Relaxed structures: P4/mcc TaTe4(100) on R-3m SrZrN2(10-14)

1 cell of TaTe4(100) on 2 of SrZrN2(10-14), with [010] along [1-210]; the film is strained by +3.1% and +2.9% in the plane and −0.6% along its normal. The learned potential PET-MAD placed the film on the substrate, for up to three pairs of terminations. DFT then relaxed up to 6 Å on each side of the interface, with the rest of the substrate held and the rest of the film rigid, and the same atoms of each slab alone.

The interface (40 N, 20 Sr, 4 Ta, 16 Te and 20 Zr atoms), relaxed in r2SCAN+rVV10:
100
Lattice="6.7395 0 0 0 7.0762 0 0 0 50.4" pbc="T T F"
Sr 1.685 6.736 7.278
Sr 5.054 6.736 7.278
N 3.362 1.75 7.499
N 6.732 1.75 7.499
Zr 1.686 3.191 7.708
Zr 5.056 3.191 7.708
N 3.364 4.767 7.717
N 6.734 4.767 7.717
N 1.683 3.311 9.788
N 5.053 3.311 9.788
Sr 0.001 1.275 9.949
Sr 3.371 1.275 9.949
Zr 3.369 4.92 9.91
Zr 6.739 4.92 9.91
N 1.683 6.377 10.073
N 5.053 6.377 10.073
N 0 4.934 12.204
N 3.37 4.934 12.204
Sr 1.685 2.919 12.365
Sr 5.055 2.919 12.365
Zr 1.685 6.458 12.365
Zr 5.055 6.458 12.365
N 0 0.905 12.526
N 3.37 0.905 12.526
N 1.685 6.538 14.641
N 5.055 6.538 14.641
Zr 0 0.986 14.802
Zr 3.37 0.986 14.802
Sr 0 4.524 14.802
Sr 3.37 4.524 14.802
N 1.685 2.51 14.964
N 5.055 2.51 14.964
N 0 1.067 17.078
N 3.37 1.067 17.078
Zr 1.685 2.591 17.24
Zr 5.055 2.591 17.24
Sr 1.685 6.129 17.24
Sr 5.055 6.129 17.24
N 0 4.115 17.401
N 3.37 4.115 17.401
N 1.685 2.671 19.516
N 5.055 2.671 19.516
Sr 0 0.657 19.677
Sr 3.37 0.657 19.677
Zr 0 4.195 19.677
Zr 3.37 4.195 19.677
N 1.685 5.719 19.839
N 5.055 5.719 19.839
N 0 4.276 21.953
N 3.37 4.276 21.953
Sr 1.685 2.262 22.115
Sr 5.055 2.262 22.115
Zr 1.685 5.8 22.115
Zr 5.055 5.8 22.115
N 0 0.248 22.276
N 3.37 0.248 22.276
N 1.685 5.881 24.391
N 5.055 5.881 24.391
Zr 0 0.329 24.552
Zr 3.37 0.329 24.552
Sr 0 3.867 24.552
Sr 3.37 3.867 24.552
N 1.685 1.853 24.714
N 5.055 1.853 24.714
N 0.001 0.404 26.814
N 3.369 0.406 26.827
Zr 1.685 1.866 27.018
Zr 5.048 1.862 27.019
Sr 1.685 5.519 27
Sr 5.058 5.519 26.995
N 0.005 3.462 27.148
N 3.371 3.456 27.139
N 1.671 1.992 29.192
N 5.066 1.992 29.179
Zr 0.002 3.555 29.229
Zr 3.374 3.577 29.247
N 1.686 4.991 29.437
N 5.054 4.988 29.419
Sr 3.347 0.057 29.713
Sr 0.001 0.032 29.778
Te 3.572 3.364 32.525
Te 4.931 6.9 32.604
Te 6.332 3.361 33.642
Te 2.05 6.908 33.721
Ta 4.223 1.615 34.701
Ta 4.222 5.117 34.687
Te 2.046 3.367 35.573
Te 6.418 6.902 35.609
Te 5.193 3.369 36.779
Te 3.306 6.901 36.783
Te 3.22 3.359 38.962
Te 5.281 6.9 38.965
Te 6.415 3.364 40.2
Te 2.088 6.9 40.195
Ta 4.25 1.595 41.033
Ta 4.249 5.136 41.035
Te 2.161 3.362 42.123
Te 6.342 6.898 42.118
Te 4.853 3.359 43.211
Te 3.651 6.899 43.214

The strained slab of P4/mcc TaTe4(100) alone (4 Ta and 16 Te atoms), relaxed in r2SCAN+rVV10:
20
Lattice="6.7395 0 0 0 7.0762 0 0 0 24" pbc="T T F"
Te 3.616 3.329 6.66
Te 4.843 6.867 6.659
Te 6.336 3.329 7.776
Te 2.122 6.868 7.778
Ta 4.229 1.56 8.823
Ta 4.23 5.098 8.823
Te 2.062 3.329 9.69
Te 6.398 6.868 9.691
Te 5.201 3.33 10.894
Te 3.259 6.869 10.893
Te 3.199 3.334 13.039
Te 5.26 6.875 13.042
Te 6.394 3.338 14.278
Te 2.067 6.875 14.272
Ta 4.229 1.57 15.111
Ta 4.228 5.111 15.112
Te 2.139 3.337 16.2
Te 6.321 6.873 16.195
Te 4.832 3.333 17.288
Te 3.63 6.873 17.291
